Relaxed surfaces of FeMnSb (P4/nmm)

Miller indices refer to the conventional cell with roughly a = 4.0 Å, c = 6.2 Å. A slab's termination, or an adsorbate's site, needn't be the most stable one. Unless it was free, the lattice is the bulk crystal's, which may come from another functional.

A (001) slab (4 Fe, 4 Mn and 4 Sb atoms), relaxed in RPBE:
12
Lattice="4.0053 0 0 0 4.0053 0 0 0 24.5955" pbc="T T F"
Sb 0 2.003 7.047
Mn 2.003 0 7.298
Fe 0 0 9.015
Fe 2.003 2.003 9.015
Sb 2.003 0 10.875
Mn 0 2.003 10.871
Mn 2.003 0 13.724
Sb 0 2.003 13.721
Fe 0 0 15.581
Fe 2.003 2.003 15.581
Mn 0 2.003 17.297
Sb 2.003 0 17.548

A (001) slab with H added as an adsorbate (8 Fe, 1 H, 8 Mn and 8 Sb atoms, net moment 0.8 μB), relaxed in RPBE with the first 16 atoms held:
25
Lattice="4.0053 4.0053 0 -4.0053 4.0053 0 0 0 24.5955" pbc="T T F"
Sb 0 2.003 5.797
Sb 0 6.008 5.797
Mn -2.003 4.005 6.048
Mn 2.003 4.005 6.048
Fe 0 0 7.765
Fe -2.003 2.003 7.765
Fe 2.003 2.003 7.765
Fe 0 4.005 7.765
Mn 0 2.003 9.621
Sb -2.003 4.005 9.625
Sb 2.003 4.005 9.625
Mn 0 6.008 9.621
Sb 0 2.003 12.471
Mn -2.003 4.005 12.474
Mn 2.003 4.005 12.474
Sb 0 6.008 12.471
Fe 0 0.015 14.34
Fe -1.987 2.003 14.34
Fe 1.988 2.003 14.34
Fe 0 3.99 14.34
Mn 0 6.008 16.052
Mn 0 2.003 16.2
Sb -2.003 4.005 16.321
Sb 2.003 4.005 16.321
H 0.001 2.002 17.827

A (001) slab with CO added as an adsorbate (1 C, 8 Fe, 8 Mn, 1 O and 8 Sb atoms, net moment 1 μB), relaxed in RPBE with the first 16 atoms held:
26
Lattice="4.0053 4.0053 0 -4.0053 4.0053 0 0 0 24.5955" pbc="T T F"
Sb 0 2.003 5.797
Sb 0 6.008 5.797
Mn -2.003 4.005 6.048
Mn 2.003 4.005 6.048
Fe 0 0 7.765
Fe -2.003 2.003 7.765
Fe 2.003 2.003 7.765
Fe 0 4.005 7.765
Mn 0 2.003 9.621
Sb -2.003 4.005 9.625
Sb 2.003 4.005 9.625
Mn 0 6.008 9.621
Sb 0 2.003 12.471
Mn -2.003 4.005 12.474
Mn 2.003 4.005 12.474
Sb 0 6.008 12.471
Fe 0 0.034 14.329
Fe -1.969 2.002 14.329
Fe 1.969 2.002 14.329
Fe 0 3.971 14.329
Mn 0 6.008 16.011
Mn 0 2.002 16.216
Sb -2.002 4.005 16.28
Sb 2.003 4.005 16.28
C 0 1.999 18.166
O 0.001 1.997 19.325

A (001) slab (8 Fe, 8 Mn and 8 Sb atoms), relaxed in RPBE with the first 16 atoms held:
24
Lattice="4.0053 4.0053 0 -4.0053 4.0053 0 0 0 24.5955" pbc="T T F"
Sb 0 2.003 5.797
Sb 0 6.008 5.797
Mn -2.003 4.005 6.048
Mn 2.003 4.005 6.048
Fe 0 0 7.765
Fe -2.003 2.003 7.765
Fe 2.003 2.003 7.765
Fe 0 4.005 7.765
Mn 0 2.003 9.621
Sb -2.003 4.005 9.625
Sb 2.003 4.005 9.625
Mn 0 6.008 9.621
Sb 0 2.003 12.471
Mn -2.003 4.005 12.474
Mn 2.003 4.005 12.474
Sb 0 6.008 12.471
Fe 0 0.001 14.33
Fe -2.002 2.003 14.33
Fe 2.002 2.003 14.33
Fe 0 4.004 14.33
Mn 0 2.003 16.046
Mn 0 6.008 16.045
Sb -2.003 4.005 16.298
Sb 2.003 4.005 16.298
